Relaxed structures: MgTiGa2

In MgTiGa2, every Mg atom was replaced by Zn or In. Each began in the structure of MgTiGa2, and the atoms and the lattice relaxed within its symmetry.

MgTiGa2 (P4/mmm), relaxed in MS-B86bl (VASP):
{"group": "P4/mmm", "cell": {"a": 4.119, "c": 3.9}, "sites": [["Ga", "2e", 0, 0.5, 0.5], ["Mg", "1a", 0, 0, 0], ["Ti", "1c", 0.5, 0.5, 0]]}

MgTiGa2 (P4/mmm), relaxed in HSE03 (our DFT code):
{"group": "P4/mmm", "cell": {"a": 4.081, "c": 3.912}, "sites": [["Ga", "2e", 0, 0.5, 0.5], ["Mg", "1a", 0, 0, 0], ["Ti", "1c", 0.5, 0.5, 0]]}

ZnTiGa2 (P4/mmm), relaxed in MS-B86bl (VASP):
{"group": "P4/mmm", "cell": {"a": 3.93, "c": 3.86}, "sites": [["Ga", "2e", 0, 0.5, 0.5], ["Ti", "1c", 0.5, 0.5, 0], ["Zn", "1a", 0, 0, 0]]}

InTiGa2 (P4/mmm), relaxed in PBEsol (our DFT code):
{"group": "P4/mmm", "cell": {"a": 4.158, "c": 3.95}, "sites": [["Ga", "2e", 0, 0.5, 0.5], ["In", "1a", 0, 0, 0], ["Ti", "1c", 0.5, 0.5, 0]]}

InTiGa2 (P4/mmm), relaxed in AM05 (VASP):
{"group": "P4/mmm", "cell": {"a": 4.152, "c": 3.95}, "sites": [["Ga", "2e", 0, 0.5, 0.5], ["In", "1a", 0, 0, 0], ["Ti", "1c", 0.5, 0.5, 0]]}

InTiGa2 (P4/mmm), relaxed in MS-B86bl (VASP):
{"group": "P4/mmm", "cell": {"a": 4.195, "c": 3.972}, "sites": [["Ga", "2e", 0, 0.5, 0.5], ["In", "1a", 0, 0, 0], ["Ti", "1c", 0.5, 0.5, 0]]}

InTiGa2 (P4/mmm), relaxed in MS2 (GPAW):
{"group": "P4/mmm", "cell": {"a": 4.164, "c": 3.952}, "sites": [["Ga", "2e", 0, 0.5, 0.5], ["In", "1a", 0, 0, 0], ["Ti", "1c", 0.5, 0.5, 0]]}

InTiGa2 (P4/mmm), relaxed in HSE03 (our DFT code):
{"group": "P4/mmm", "cell": {"a": 4.183, "c": 4.004}, "sites": [["Ga", "2e", 0, 0.5, 0.5], ["In", "1a", 0, 0, 0], ["Ti", "1c", 0.5, 0.5, 0]]}

InTiGa2 (P4/mmm), relaxed in HSE06 (our DFT code):
{"group": "P4/mmm", "cell": {"a": 4.174, "c": 4.0}, "sites": [["Ga", "2e", 0, 0.5, 0.5], ["In", "1a", 0, 0, 0], ["Ti", "1c", 0.5, 0.5, 0]]}

InTiGa2 (P4/mmm), relaxed in LDA (SIESTA):
{"group": "P4/mmm", "cell": {"a": 4.126, "c": 3.909}, "sites": [["Ga", "2e", 0, 0.5, 0.5], ["In", "1a", 0, 0, 0], ["Ti", "1c", 0.5, 0.5, 0]]}

ZnTiGa2 (P4/mmm), held on the lattice of MgTiGa2, relaxed in MS-B86bl (VASP):
{"group": "P4/mmm", "cell": {"a": 4.116, "c": 3.9}, "sites": [["Ga", "2e", 0, 0.5, 0.5], ["Ti", "1c", 0.5, 0.5, 0], ["Zn", "1a", 0, 0, 0]]}

ZnTiGa2 (P4/mmm), held on the lattice of MgTiGa2, relaxed in MS2 (GPAW):
{"group": "P4/mmm", "cell": {"a": 4.079, "c": 3.886}, "sites": [["Ga", "2e", 0, 0.5, 0.5], ["Ti", "1c", 0.5, 0.5, 0], ["Zn", "1a", 0, 0, 0]]}

ZnTiGa2 (P4/mmm), held on the lattice of MgTiGa2, relaxed in HSE03 (our DFT code):
{"group": "P4/mmm", "cell": {"a": 4.082, "c": 3.911}, "sites": [["Ga", "2e", 0, 0.5, 0.5], ["Ti", "1c", 0.5, 0.5, 0], ["Zn", "1a", 0, 0, 0]]}

ZnTiGa2 (P4/mmm), held on the lattice of MgTiGa2, relaxed in LDA (SIESTA):
{"group": "P4/mmm", "cell": {"a": 4.024, "c": 3.834}, "sites": [["Ga", "2e", 0, 0.5, 0.5], ["Ti", "1c", 0.5, 0.5, 0], ["Zn", "1a", 0, 0, 0]]}
